Relaxed structures from a DFT study of the fcc Cu(111) / 3 H atoms per nm² / fcc Cu(111) junction

They can include metastable forms and reference structures, such as a clean host or a free molecule. Learned potentials proposed many of the starting structures, and made any amorphous part.

The stack (Cu120H2), relaxed in r2SCAN under constraints:
122
Lattice="8.7588 0 0 -4.3794 7.5854 0 0 0 32" pbc="T T F"
Cu 2.92 0 6.5
Cu 7.299 0 6.5
Cu 0.73 1.264 6.5
Cu 5.109 1.264 6.5
Cu -1.46 2.528 6.5
Cu 2.92 2.528 6.5
Cu 0.73 3.793 6.5
Cu 5.109 3.793 6.5
Cu -1.46 5.057 6.5
Cu 2.92 5.057 6.5
Cu -3.65 6.321 6.5
Cu 0.73 6.321 6.5
Cu 1.46 0 8.564
Cu 5.839 0 8.564
Cu -0.73 1.264 8.564
Cu 3.65 1.264 8.564
Cu 1.46 2.528 8.564
Cu 5.839 2.528 8.564
Cu -0.73 3.793 8.564
Cu 3.65 3.793 8.564
Cu -2.92 5.057 8.564
Cu 1.46 5.057 8.564
Cu -0.73 6.321 8.564
Cu 3.65 6.321 8.564
Cu 0.007 0 10.615
Cu 2.2 1.259 10.619
Cu 6.579 1.269 10.62
Cu 0.008 2.53 10.627
Cu 4.386 2.529 10.622
Cu -2.183 3.796 10.619
Cu 2.193 3.792 10.619
Cu 0.007 5.057 10.63
Cu 4.381 5.057 10.62
Cu -2.182 6.319 10.626
Cu 2.195 6.322 10.627
Cu 0.009 7.584 10.62
Cu 7.278 0.007 12.677
Cu 0.761 1.289 12.678
Cu 5.123 1.264 12.683
Cu -1.445 2.542 12.686
Cu 2.927 2.526 12.683
Cu 0.742 3.796 12.702
Cu 5.12 3.797 12.683
Cu -1.448 5.054 12.701
Cu 2.916 5.054 12.685
Cu -3.63 6.291 12.679
Cu 0.736 6.322 12.702
Cu -1.44 7.576 12.685
H 0.005 0 13.742
Cu 3.619 1.199 14.748
Cu 3.627 3.863 14.747
Cu -0.721 1.285 14.807
Cu 1.469 2.544 14.785
Cu 5.928 2.524 14.751
Cu -0.705 3.798 14.781
Cu -2.894 5.051 14.785
Cu 1.46 5.067 14.782
Cu -0.721 6.308 14.78
Cu 3.647 6.309 14.807
Cu -2.891 7.58 14.81
Cu 1.459 7.577 14.785
H 4.387 2.529 15.321
Cu 0.013 0.001 16.887
Cu 2.187 1.264 16.874
Cu 6.591 1.254 16.874
Cu 0.015 2.53 16.864
Cu -2.163 3.798 16.873
Cu 2.192 3.805 16.872
Cu 0.013 5.058 16.862
Cu 4.398 5.071 16.874
Cu -2.176 6.319 16.864
Cu 2.201 6.324 16.864
Cu 0.009 7.574 16.871
Cu 4.392 2.53 16.958
Cu 2.933 0.005 18.938
Cu 0.738 1.269 18.946
Cu -1.449 2.528 18.938
Cu 0.738 3.794 18.937
Cu -1.443 5.064 18.937
Cu 2.936 5.057 18.938
Cu -3.631 6.325 18.946
Cu 0.747 6.318 18.937
Cu 2.934 7.581 18.946
Cu 5.127 1.257 18.952
Cu 2.925 2.531 18.951
Cu 5.129 3.801 18.952
Cu 1.479 0.005 21.007
Cu 5.857 -0.001 21.008
Cu -0.714 1.265 21.007
Cu 3.668 1.266 21.01
Cu 1.477 2.532 21.008
Cu 5.858 2.53 21.011
Cu -0.714 3.796 21.003
Cu 3.668 3.795 21.011
Cu -2.898 5.06 21.008
Cu 1.479 5.056 21.003
Cu -0.709 6.325 21.004
Cu 3.671 6.321 21.007
Cu 0.026 0.002 23.065
Cu 4.405 0.002 23.065
Cu 2.216 1.266 23.065
Cu 6.595 1.266 23.065
Cu 0.026 2.531 23.065
Cu 4.405 2.531 23.065
Cu -2.164 3.795 23.065
Cu 2.216 3.795 23.065
Cu 0.026 5.059 23.065
Cu 4.405 5.059 23.065
Cu -2.164 6.323 23.065
Cu 2.216 6.323 23.065
Cu 2.946 0.002 25.129
Cu 7.325 0.002 25.129
Cu 0.756 1.266 25.129
Cu 5.135 1.266 25.129
Cu -1.434 2.531 25.129
Cu 2.946 2.531 25.129
Cu 0.756 3.795 25.129
Cu 5.135 3.795 25.129
Cu -1.434 5.059 25.129
Cu 2.946 5.059 25.129
Cu -3.623 6.323 25.129
Cu 0.756 6.323 25.129

The stack (Cu120H2), relaxed in r2SCAN under constraints:
122
Lattice="8.7588 0 0 -4.3794 7.5854 0 0 0 32" pbc="T T F"
Cu 2.92 0 6.5
Cu 7.299 0 6.5
Cu 0.73 1.264 6.5
Cu 5.109 1.264 6.5
Cu -1.46 2.528 6.5
Cu 2.92 2.528 6.5
Cu 0.73 3.793 6.5
Cu 5.109 3.793 6.5
Cu -1.46 5.057 6.5
Cu 2.92 5.057 6.5
Cu -3.65 6.321 6.5
Cu 0.73 6.321 6.5
Cu 1.46 0 8.564
Cu 5.839 0 8.564
Cu -0.73 1.264 8.564
Cu 3.65 1.264 8.564
Cu 1.46 2.528 8.564
Cu 5.839 2.528 8.564
Cu -0.73 3.793 8.564
Cu 3.65 3.793 8.564
Cu -2.92 5.057 8.564
Cu 1.46 5.057 8.564
Cu -0.73 6.321 8.564
Cu 3.65 6.321 8.564
Cu 0.006 0.005 10.62
Cu 2.191 1.266 10.621
Cu 6.574 1.266 10.624
Cu 0.002 2.534 10.621
Cu 4.381 2.524 10.621
Cu -2.188 3.792 10.621
Cu 2.195 3.792 10.624
Cu 0.009 5.06 10.621
Cu 4.385 5.053 10.62
Cu -2.184 6.322 10.609
Cu 2.2 6.322 10.622
Cu 0.009 7.583 10.621
Cu 2.944 0.027 12.67
Cu 7.309 0.006 12.691
Cu 0.729 1.281 12.684
Cu 5.12 1.261 12.691
Cu -1.456 2.531 12.695
Cu 2.923 2.528 12.695
Cu 0.741 3.798 12.691
Cu 5.109 3.778 12.684
Cu -1.436 5.032 12.67
Cu 2.93 5.053 12.691
Cu 0.757 6.322 12.688
Cu 5.087 6.322 12.666
H -2.183 6.322 13.733
Cu 1.458 0.032 14.778
Cu 5.849 0.007 14.761
Cu -0.722 1.265 14.761
Cu 3.67 1.28 14.768
Cu 1.474 2.531 14.761
Cu 5.853 2.529 14.761
Cu -0.709 3.78 14.768
Cu 3.657 3.795 14.761
Cu 5.838 5.028 14.778
Cu 1.47 5.053 14.761
Cu -0.684 6.323 14.787
Cu 3.641 6.323 14.762
Cu -0.003 0.028 16.821
Cu 4.392 0.01 16.844
Cu 2.216 1.281 16.836
Cu 6.582 1.263 16.84
Cu 0.022 2.527 16.844
Cu 4.401 2.534 16.844
Cu -2.163 3.78 16.836
Cu 2.202 3.798 16.84
Cu 4.376 5.033 16.821
Cu 0.013 5.051 16.844
Cu -2.142 6.323 16.837
Cu 2.183 6.323 16.835
H -3.641 6.323 17.871
Cu 1.484 0.031 18.941
Cu 5.852 0.007 18.917
Cu -0.728 1.282 18.923
Cu 3.662 1.263 18.917
Cu 1.467 2.532 18.917
Cu 5.846 2.531 18.917
Cu -0.717 3.799 18.917
Cu 3.651 3.78 18.923
Cu -2.896 5.032 18.941
Cu 1.472 5.055 18.917
Cu -0.7 6.324 18.927
Cu 3.629 6.324 18.94
Cu 2.926 0.001 20.987
Cu 7.303 0.007 20.986
Cu 0.729 1.269 20.987
Cu 5.112 1.268 20.984
Cu -1.46 2.535 20.987
Cu 2.92 2.528 20.987
Cu 0.733 3.795 20.984
Cu 5.109 3.794 20.987
Cu -1.453 5.062 20.987
Cu 2.924 5.056 20.986
Cu -3.646 6.324 20.999
Cu 0.739 6.324 20.987
Cu 4.374 0.004 23.044
Cu 8.753 0.004 23.044
Cu 2.184 1.268 23.044
Cu 6.563 1.268 23.044
Cu -0.006 2.532 23.044
Cu 4.374 2.532 23.044
Cu 2.184 3.796 23.044
Cu 6.563 3.796 23.044
Cu -0.006 5.061 23.044
Cu 4.374 5.061 23.044
Cu -2.195 6.325 23.044
Cu 2.184 6.325 23.044
Cu 1.454 0.004 25.108
Cu 5.833 0.004 25.108
Cu 3.644 1.268 25.108
Cu 8.023 1.268 25.108
Cu 1.454 2.532 25.108
Cu 5.833 2.532 25.108
Cu -0.736 3.796 25.108
Cu 3.644 3.796 25.108
Cu 1.454 5.061 25.108
Cu 5.833 5.061 25.108
Cu -0.736 6.325 25.108
Cu 3.644 6.325 25.108

The stack (Cu120H2), relaxed in r2SCAN under constraints:
122
Lattice="8.7588 0 0 -4.3794 7.5854 0 0 0 32" pbc="T T F"
Cu 2.92 0 6.5
Cu 7.299 0 6.5
Cu 0.73 1.264 6.5
Cu 5.109 1.264 6.5
Cu -1.46 2.528 6.5
Cu 2.92 2.528 6.5
Cu 0.73 3.793 6.5
Cu 5.109 3.793 6.5
Cu -1.46 5.057 6.5
Cu 2.92 5.057 6.5
Cu -3.65 6.321 6.5
Cu 0.73 6.321 6.5
Cu 1.46 0 8.564
Cu 5.839 0 8.564
Cu -0.73 1.264 8.564
Cu 3.65 1.264 8.564
Cu 1.46 2.528 8.564
Cu 5.839 2.528 8.564
Cu -0.73 3.793 8.564
Cu 3.65 3.793 8.564
Cu -2.92 5.057 8.564
Cu 1.46 5.057 8.564
Cu -0.73 6.321 8.564
Cu 3.65 6.321 8.564
Cu 0.009 0.002 10.623
Cu 4.388 0.002 10.625
Cu 2.199 1.267 10.623
Cu 6.577 1.263 10.618
Cu 0.01 2.528 10.611
Cu 4.39 2.53 10.622
Cu -2.18 3.795 10.615
Cu 2.202 3.794 10.618
Cu 0.008 5.059 10.615
Cu 4.389 5.059 10.625
Cu -2.181 6.324 10.624
Cu 2.199 6.321 10.623
Cu 2.932 0.007 12.689
Cu 0.744 1.269 12.685
Cu 5.127 1.263 12.689
Cu -1.442 2.528 12.667
Cu 2.943 2.534 12.686
Cu 0.748 3.792 12.667
Cu 5.132 3.798 12.684
Cu -1.448 5.065 12.681
Cu 2.938 5.056 12.689
Cu -3.637 6.329 12.689
Cu 0.739 6.32 12.684
Cu 2.929 7.583 12.685
Cu -0.706 1.229 14.737
Cu 1.509 2.507 14.737
Cu 5.835 2.527 14.74
Cu -0.728 3.823 14.713
Cu 1.494 5.078 14.739
Cu 1.476 0.008 14.765
Cu 3.674 1.268 14.765
Cu 3.691 3.798 14.757
Cu -2.906 5.079 14.756
Cu -0.724 6.339 14.756
Cu 3.666 6.32 14.765
Cu 1.466 7.571 14.757
H -1.453 2.524 15.813
H 0.77 3.796 15.812
Cu 4.408 0.002 16.841
Cu 2.223 1.244 16.85
Cu 4.387 2.523 16.849
Cu 4.402 5.054 16.841
Cu -2.162 6.316 16.842
Cu 2.227 6.333 16.849
Cu -4.341 7.568 16.85
Cu 6.58 1.239 16.867
Cu 0.045 2.494 16.892
Cu -2.193 3.818 16.869
Cu 2.244 3.793 16.866
Cu 0.019 5.094 16.869
Cu 1.482 0 18.924
Cu -0.707 1.256 18.935
Cu 3.674 1.263 18.923
Cu 1.488 2.524 18.935
Cu 5.86 2.526 18.93
Cu -0.708 3.793 18.935
Cu 3.676 3.792 18.924
Cu -2.898 5.059 18.924
Cu 1.485 5.057 18.93
Cu -0.71 6.322 18.924
Cu 3.671 6.318 18.924
Cu 1.479 7.581 18.924
Cu 2.932 0 20.985
Cu 0.743 1.262 20.992
Cu 5.122 1.262 20.989
Cu -1.447 2.527 20.992
Cu 2.936 2.528 20.988
Cu 0.743 3.791 20.992
Cu 5.123 3.793 20.987
Cu -1.448 5.058 20.99
Cu 2.934 5.055 20.989
Cu -3.637 6.322 20.985
Cu 0.741 6.319 20.987
Cu 2.93 7.581 20.988
Cu 0 -0.001 23.045
Cu 4.379 -0.001 23.045
Cu 2.19 1.264 23.045
Cu 6.569 1.264 23.045
Cu 0 2.528 23.045
Cu 4.379 2.528 23.045
Cu -2.19 3.792 23.045
Cu 2.19 3.792 23.045
Cu 0 5.056 23.045
Cu 4.379 5.056 23.045
Cu -2.19 6.321 23.045
Cu 2.19 6.321 23.045
Cu 1.46 -0.001 25.109
Cu 5.839 -0.001 25.109
Cu -0.73 1.264 25.109
Cu 3.649 1.264 25.109
Cu 1.46 2.528 25.109
Cu 5.839 2.528 25.109
Cu -0.73 3.792 25.109
Cu 3.649 3.792 25.109
Cu -2.92 5.056 25.109
Cu 1.46 5.056 25.109
Cu -0.73 6.321 25.109
Cu 3.649 6.321 25.109

The stack (Cu120H2), relaxed in r2SCAN under constraints:
122
Lattice="8.7588 0 0 -4.3794 7.5854 0 0 0 32" pbc="T T F"
Cu 2.92 0 6.5
Cu 7.299 0 6.5
Cu 0.73 1.264 6.5
Cu 5.109 1.264 6.5
Cu -1.46 2.528 6.5
Cu 2.92 2.528 6.5
Cu 0.73 3.793 6.5
Cu 5.109 3.793 6.5
Cu -1.46 5.057 6.5
Cu 2.92 5.057 6.5
Cu -3.65 6.321 6.5
Cu 0.73 6.321 6.5
Cu 1.46 0 8.564
Cu 5.839 0 8.564
Cu -0.73 1.264 8.564
Cu 3.65 1.264 8.564
Cu 1.46 2.528 8.564
Cu 5.839 2.528 8.564
Cu -0.73 3.793 8.564
Cu 3.65 3.793 8.564
Cu -2.92 5.057 8.564
Cu 1.46 5.057 8.564
Cu -0.73 6.321 8.564
Cu 3.65 6.321 8.564
Cu 0.006 0.001 10.613
Cu 2.199 1.263 10.621
Cu 6.575 1.265 10.619
Cu 0.007 2.53 10.619
Cu 4.389 2.529 10.627
Cu -2.186 3.797 10.622
Cu 2.196 3.789 10.627
Cu 0.005 5.055 10.626
Cu 4.383 5.058 10.62
Cu -2.182 6.325 10.62
Cu 2.196 6.319 10.621
Cu 0.011 7.585 10.627
Cu 0.748 1.266 12.674
Cu 5.124 1.265 12.697
Cu -1.457 2.542 12.674
Cu 2.935 2.523 12.692
Cu 0.74 3.79 12.696
Cu 5.114 3.798 12.69
Cu 2.928 5.049 12.691
Cu -1.449 5.065 12.69
Cu -3.64 6.324 12.675
Cu 0.744 6.315 12.692
Cu -1.439 7.584 12.692
Cu 2.927 7.58 12.674
Cu 1.499 0.022 14.741
Cu -0.726 1.279 14.663
Cu -2.894 5.031 14.748
Cu 3.629 6.309 14.742
Cu 3.665 1.262 14.777
Cu 1.482 2.535 14.764
Cu 5.837 2.537 14.765
Cu -0.717 3.809 14.766
Cu 3.654 3.781 14.766
Cu 1.472 5.053 14.776
Cu -0.703 6.321 14.766
Cu 1.462 7.58 14.764
H -3.642 6.334 15.796
H -0.716 1.276 16.295
Cu 4.38 0.001 16.855
Cu 2.223 1.283 16.865
Cu 6.503 1.259 16.884
Cu 4.389 2.539 16.855
Cu 0.059 2.597 16.888
Cu -2.174 3.791 16.862
Cu 2.211 3.806 16.854
Cu 4.378 5.03 16.879
Cu 0.008 5.067 16.855
Cu -2.144 6.323 16.877
Cu 2.178 6.315 16.865
Cu -4.345 7.549 16.935
Cu 2.926 0.005 18.938
Cu 5.11 1.269 18.943
Cu 2.931 2.541 18.939
Cu 0.749 3.808 18.944
Cu 5.127 3.791 18.938
Cu -1.443 5.054 18.937
Cu 2.936 5.069 18.938
Cu 0.738 6.332 18.938
Cu 0.754 1.272 18.962
Cu -1.447 2.533 18.954
Cu -3.63 6.315 18.97
Cu 2.925 7.582 18.961
Cu 1.479 0.004 21.019
Cu 5.853 0.006 21.012
Cu -0.712 1.268 21.014
Cu 3.663 1.27 21.004
Cu 1.479 2.538 21.012
Cu 5.855 2.531 21.01
Cu -0.709 3.799 21.01
Cu 3.669 3.8 21.005
Cu -2.898 5.055 21.012
Cu 1.48 5.067 21.004
Cu -0.714 6.326 21.005
Cu 3.668 6.325 21.019
Cu 0.026 0.005 23.068
Cu 4.405 0.005 23.068
Cu 2.215 1.27 23.068
Cu 6.595 1.27 23.068
Cu 0.026 2.534 23.068
Cu 4.405 2.534 23.068
Cu -2.164 3.798 23.068
Cu 2.215 3.798 23.068
Cu 0.026 5.062 23.068
Cu 4.405 5.062 23.068
Cu -2.164 6.327 23.068
Cu 2.215 6.327 23.068
Cu 2.945 0.005 25.133
Cu 7.325 0.005 25.133
Cu 0.756 1.27 25.133
Cu 5.135 1.27 25.133
Cu -1.434 2.534 25.133
Cu 2.945 2.534 25.133
Cu 0.756 3.798 25.133
Cu 5.135 3.798 25.133
Cu -1.434 5.062 25.133
Cu 2.945 5.062 25.133
Cu -3.624 6.327 25.133
Cu 0.756 6.327 25.133

The stack (Cu120H2), relaxed in r2SCAN under constraints:
122
Lattice="8.7588 0 0 -4.3794 7.5854 0 0 0 32" pbc="T T F"
Cu 2.92 0 6.5
Cu 7.299 0 6.5
Cu 0.73 1.264 6.5
Cu 5.109 1.264 6.5
Cu -1.46 2.528 6.5
Cu 2.92 2.528 6.5
Cu 0.73 3.793 6.5
Cu 5.109 3.793 6.5
Cu -1.46 5.057 6.5
Cu 2.92 5.057 6.5
Cu -3.65 6.321 6.5
Cu 0.73 6.321 6.5
Cu 1.46 0 8.564
Cu 5.839 0 8.564
Cu -0.73 1.264 8.564
Cu 3.65 1.264 8.564
Cu 1.46 2.528 8.564
Cu 5.839 2.528 8.564
Cu -0.73 3.793 8.564
Cu 3.65 3.793 8.564
Cu -2.92 5.057 8.564
Cu 1.46 5.057 8.564
Cu -0.73 6.321 8.564
Cu 3.65 6.321 8.564
Cu 0 0 10.623
Cu 4.385 0 10.629
Cu 2.196 1.263 10.623
Cu 6.573 1.264 10.623
Cu 0.006 2.528 10.613
Cu 4.387 2.528 10.624
Cu -2.18 3.799 10.623
Cu 2.2 3.787 10.623
Cu 0.008 5.058 10.624
Cu 4.386 5.057 10.613
Cu -2.183 6.323 10.623
Cu 2.193 6.321 10.623
Cu 2.934 0 12.703
Cu 7.293 0 12.691
Cu 0.75 1.239 12.681
Cu 5.117 1.261 12.704
Cu 2.938 2.514 12.692
Cu 7.282 2.532 12.678
Cu 0.755 3.816 12.681
Cu 5.135 3.771 12.681
Cu -1.441 5.072 12.692
Cu 2.903 5.054 12.678
Cu -3.629 6.347 12.681
Cu 0.737 6.325 12.704
H 0.008 2.528 13.75
H 4.388 5.059 13.75
Cu 1.491 0.001 14.791
Cu 5.85 0.001 14.78
Cu 8.033 1.238 14.803
Cu 3.666 1.261 14.778
Cu 1.502 2.533 14.806
Cu 5.845 2.514 14.791
Cu -0.731 3.816 14.803
Cu 3.648 3.77 14.803
Cu -2.878 5.054 14.806
Cu 1.466 5.073 14.791
Cu -0.713 6.326 14.778
Cu 3.654 6.348 14.803
Cu 0.025 0.001 16.865
Cu 4.398 0.001 16.858
Cu 2.21 1.266 16.865
Cu 6.588 1.264 16.865
Cu 0.018 2.529 16.879
Cu 4.397 2.529 16.864
Cu -2.174 3.788 16.865
Cu 2.205 3.799 16.865
Cu 0.017 5.058 16.864
Cu 4.398 5.058 16.879
Cu -2.169 6.321 16.865
Cu 2.209 6.324 16.865
Cu 1.475 0.001 18.935
Cu 5.854 0.001 18.934
Cu -0.715 1.264 18.938
Cu 3.666 1.264 18.934
Cu 1.476 2.53 18.938
Cu 5.854 2.529 18.935
Cu -0.716 3.795 18.938
Cu 3.664 3.792 18.938
Cu -2.903 5.058 18.938
Cu 1.474 5.058 18.935
Cu -0.714 6.323 18.934
Cu 3.664 6.324 18.938
Cu 2.926 0.001 20.998
Cu 7.305 0.001 21
Cu 0.737 1.266 20.998
Cu 5.116 1.265 20.998
Cu -1.453 2.53 20.998
Cu 2.927 2.529 21
Cu 0.737 3.794 20.999
Cu 5.116 3.794 20.999
Cu -1.452 5.059 21
Cu 2.926 5.058 20.998
Cu -3.643 6.322 20.998
Cu 0.737 6.323 20.998
Cu 4.376 0.001 23.056
Cu 8.756 0.001 23.056
Cu 2.187 1.266 23.056
Cu 6.566 1.266 23.056
Cu -0.003 2.53 23.056
Cu 4.376 2.53 23.056
Cu 2.187 3.794 23.056
Cu 6.566 3.794 23.056
Cu -0.003 5.058 23.056
Cu 4.376 5.058 23.056
Cu -2.193 6.323 23.056
Cu 2.187 6.323 23.056
Cu 1.457 0.001 25.121
Cu 5.836 0.001 25.121
Cu 3.646 1.266 25.121
Cu 8.026 1.266 25.121
Cu 1.457 2.53 25.121
Cu 5.836 2.53 25.121
Cu -0.733 3.794 25.121
Cu 3.646 3.794 25.121
Cu 1.457 5.058 25.121
Cu 5.836 5.058 25.121
Cu -0.733 6.323 25.121
Cu 3.646 6.323 25.121

The stack (Cu119H2), relaxed in r2SCAN under constraints:
121
Lattice="8.7588 0 0 -4.3794 7.5854 0 0 0 32" pbc="T T F"
Cu 2.92 0 6.5
Cu 7.299 0 6.5
Cu 0.73 1.264 6.5
Cu 5.109 1.264 6.5
Cu -1.46 2.528 6.5
Cu 2.92 2.528 6.5
Cu 0.73 3.793 6.5
Cu 5.109 3.793 6.5
Cu -1.46 5.057 6.5
Cu 2.92 5.057 6.5
Cu -3.65 6.321 6.5
Cu 0.73 6.321 6.5
Cu 1.46 0 8.564
Cu 5.839 0 8.564
Cu -0.73 1.264 8.564
Cu 3.65 1.264 8.564
Cu 1.46 2.528 8.564
Cu 5.839 2.528 8.564
Cu -0.73 3.793 8.564
Cu 3.65 3.793 8.564
Cu -2.92 5.057 8.564
Cu 1.46 5.057 8.564
Cu -0.73 6.321 8.564
Cu 3.65 6.321 8.564
Cu 0.003 0.001 10.622
Cu 4.383 0 10.62
Cu 2.193 1.266 10.621
Cu 6.571 1.265 10.62
Cu 0.004 2.527 10.621
Cu 4.382 2.527 10.617
Cu -2.184 3.793 10.621
Cu 2.194 3.791 10.62
Cu 0.005 5.058 10.622
Cu 4.383 5.059 10.621
Cu -2.188 6.32 10.618
Cu 2.191 6.321 10.62
Cu 7.302 0.001 12.679
Cu 0.739 1.265 12.688
Cu 5.112 1.265 12.688
Cu -1.453 2.527 12.682
Cu 2.925 2.528 12.688
Cu 0.735 3.792 12.681
Cu 5.112 3.789 12.669
Cu -1.454 5.059 12.685
Cu 2.922 5.058 12.681
Cu -3.643 6.324 12.685
Cu 0.735 6.326 12.688
Cu -1.457 7.582 12.676
Cu 5.853 0.005 14.747
Cu -0.72 1.266 14.747
Cu 3.652 1.267 14.745
Cu 1.46 2.539 14.748
Cu -0.73 3.797 14.747
Cu 3.655 3.795 14.75
Cu 5.836 5.049 14.726
Cu 1.46 5.064 14.748
Cu 3.655 6.323 14.745
Cu 5.842 2.534 14.75
Cu -0.734 6.298 14.76
Cu -2.934 7.567 14.763
H -1.506 7.494 15.858
Cu 8.74 0.026 16.813
Cu 2.178 1.257 16.836
Cu 6.559 1.286 16.813
Cu 0.006 2.541 16.813
Cu 4.386 2.541 16.813
Cu -2.165 3.822 16.792
Cu 2.212 3.795 16.814
Cu 0.031 5.056 16.814
Cu 4.392 5.095 16.788
Cu 2.197 6.334 16.814
Cu 0.002 7.573 16.834
H -2.853 5.173 17.767
Cu 2.936 0.031 18.898
Cu 7.312 0.017 18.88
Cu 0.743 1.283 18.879
Cu 5.118 1.286 18.876
Cu -1.447 2.543 18.88
Cu 2.931 2.548 18.877
Cu 0.735 3.815 18.879
Cu 5.118 3.815 18.88
Cu -1.433 5.099 18.866
Cu 2.92 5.077 18.879
Cu 0.738 6.345 18.879
Cu -3.632 6.369 18.862
Cu 1.472 0.022 20.94
Cu 5.855 0.024 20.943
Cu -0.717 1.289 20.944
Cu 1.471 2.554 20.943
Cu 5.851 2.554 20.936
Cu -0.721 3.815 20.937
Cu 3.663 3.816 20.937
Cu -2.906 5.084 20.948
Cu 1.473 5.081 20.944
Cu -0.718 6.343 20.939
Cu 3.663 6.341 20.938
Cu 3.665 1.291 20.954
Cu 0.017 0.024 22.998
Cu 4.397 0.024 22.998
Cu 2.207 1.289 22.998
Cu 6.587 1.289 22.998
Cu 0.017 2.553 22.998
Cu 4.397 2.553 22.998
Cu -2.172 3.817 22.998
Cu 2.207 3.817 22.998
Cu 0.017 5.081 22.998
Cu 4.397 5.081 22.998
Cu -2.172 6.345 22.998
Cu 2.207 6.345 22.998
Cu 2.937 0.024 25.062
Cu 7.316 0.024 25.062
Cu 0.747 1.289 25.062
Cu 5.127 1.289 25.062
Cu -1.442 2.553 25.062
Cu 2.937 2.553 25.062
Cu 0.747 3.817 25.062
Cu 5.127 3.817 25.062
Cu -1.442 5.081 25.062
Cu 2.937 5.081 25.062
Cu -3.632 6.345 25.062
Cu 0.747 6.345 25.062

The stack (Cu118H2), relaxed in r2SCAN under constraints:
120
Lattice="8.7588 0 0 -4.3794 7.5854 0 0 0 32" pbc="T T F"
Cu 2.92 0 6.5
Cu 7.299 0 6.5
Cu 0.73 1.264 6.5
Cu 5.109 1.264 6.5
Cu -1.46 2.528 6.5
Cu 2.92 2.528 6.5
Cu 0.73 3.793 6.5
Cu 5.109 3.793 6.5
Cu -1.46 5.057 6.5
Cu 2.92 5.057 6.5
Cu -3.65 6.321 6.5
Cu 0.73 6.321 6.5
Cu 1.46 0 8.564
Cu 5.839 0 8.564
Cu -0.73 1.264 8.564
Cu 3.65 1.264 8.564
Cu 1.46 2.528 8.564
Cu 5.839 2.528 8.564
Cu -0.73 3.793 8.564
Cu 3.65 3.793 8.564
Cu -2.92 5.057 8.564
Cu 1.46 5.057 8.564
Cu -0.73 6.321 8.564
Cu 3.65 6.321 8.564
Cu 0.013 0.001 10.629
Cu 4.386 0.002 10.606
Cu 2.195 1.27 10.624
Cu 6.578 1.265 10.623
Cu 0.003 2.53 10.63
Cu 4.38 2.529 10.618
Cu -2.186 3.787 10.623
Cu 2.192 3.798 10.625
Cu 0.002 5.057 10.624
Cu 4.383 5.059 10.62
Cu -2.184 6.316 10.621
Cu 2.199 6.323 10.623
Cu 7.325 0.005 12.681
Cu 0.744 1.272 12.703
Cu 5.13 1.293 12.674
Cu -1.447 2.525 12.707
Cu 2.925 2.544 12.688
Cu 0.736 3.794 12.697
Cu 5.11 3.794 12.681
Cu -1.458 5.037 12.689
Cu 2.934 5.065 12.699
Cu -3.637 6.314 12.698
Cu 0.755 6.299 12.67
Cu -1.48 7.582 12.663
H 0.004 7.577 13.742
Cu 1.445 -0.001 14.77
Cu 5.886 0.007 14.79
Cu -0.708 1.281 14.788
Cu 3.63 1.28 14.778
Cu 1.464 2.527 14.777
Cu 5.868 2.535 14.766
Cu -0.692 3.777 14.776
Cu 3.642 3.808 14.773
Cu 1.482 5.043 14.77
Cu -2.914 5.074 14.769
Cu -0.737 6.28 14.783
Cu 3.658 6.331 14.761
H 5.084 3.854 15.833
Cu 4.405 0 16.836
Cu 2.179 1.265 16.819
Cu 6.621 1.256 16.832
Cu 4.385 2.531 16.84
Cu -2.146 3.79 16.838
Cu 2.17 3.766 16.823
Cu 0.017 5.031 16.82
Cu -2.178 6.323 16.827
Cu 2.228 6.285 16.817
Cu -4.363 7.564 16.814
Cu 0.732 1.256 18.844
Cu -1.43 2.522 18.85
Cu 2.95 5.029 18.842
Cu 5.117 6.299 18.845
Cu 5.137 1.263 18.876
Cu 2.932 2.519 18.866
Cu 0.742 3.765 18.851
Cu 5.131 3.793 18.872
Cu -1.442 5.046 18.868
Cu 0.756 6.3 18.873
Cu -1.449 7.577 18.877
Cu 2.946 7.563 18.864
Cu -0.707 1.254 20.917
Cu 3.677 1.252 20.931
Cu 1.482 2.511 20.917
Cu 5.868 2.517 20.935
Cu -0.701 3.782 20.922
Cu 3.678 3.778 20.923
Cu 1.487 5.041 20.926
Cu -2.894 5.051 20.923
Cu -0.702 6.31 20.929
Cu 3.673 6.303 20.917
Cu -2.898 7.573 20.927
Cu 1.485 7.573 20.928
Cu 2.225 1.252 22.981
Cu 6.605 1.252 22.981
Cu 0.036 2.516 22.981
Cu 4.415 2.516 22.981
Cu -2.154 3.78 22.981
Cu 2.225 3.78 22.981
Cu 0.036 5.044 22.981
Cu 4.415 5.044 22.981
Cu -2.154 6.308 22.981
Cu 2.225 6.308 22.981
Cu -4.344 7.573 22.981
Cu 0.036 7.573 22.981
Cu 0.766 1.252 25.045
Cu 5.145 1.252 25.045
Cu -1.424 2.516 25.045
Cu 2.955 2.516 25.045
Cu 0.766 3.78 25.045
Cu 5.145 3.78 25.045
Cu -1.424 5.044 25.045
Cu 2.955 5.044 25.045
Cu -3.614 6.308 25.045
Cu 0.766 6.308 25.045
Cu -1.424 7.573 25.045
Cu 2.955 7.573 25.045
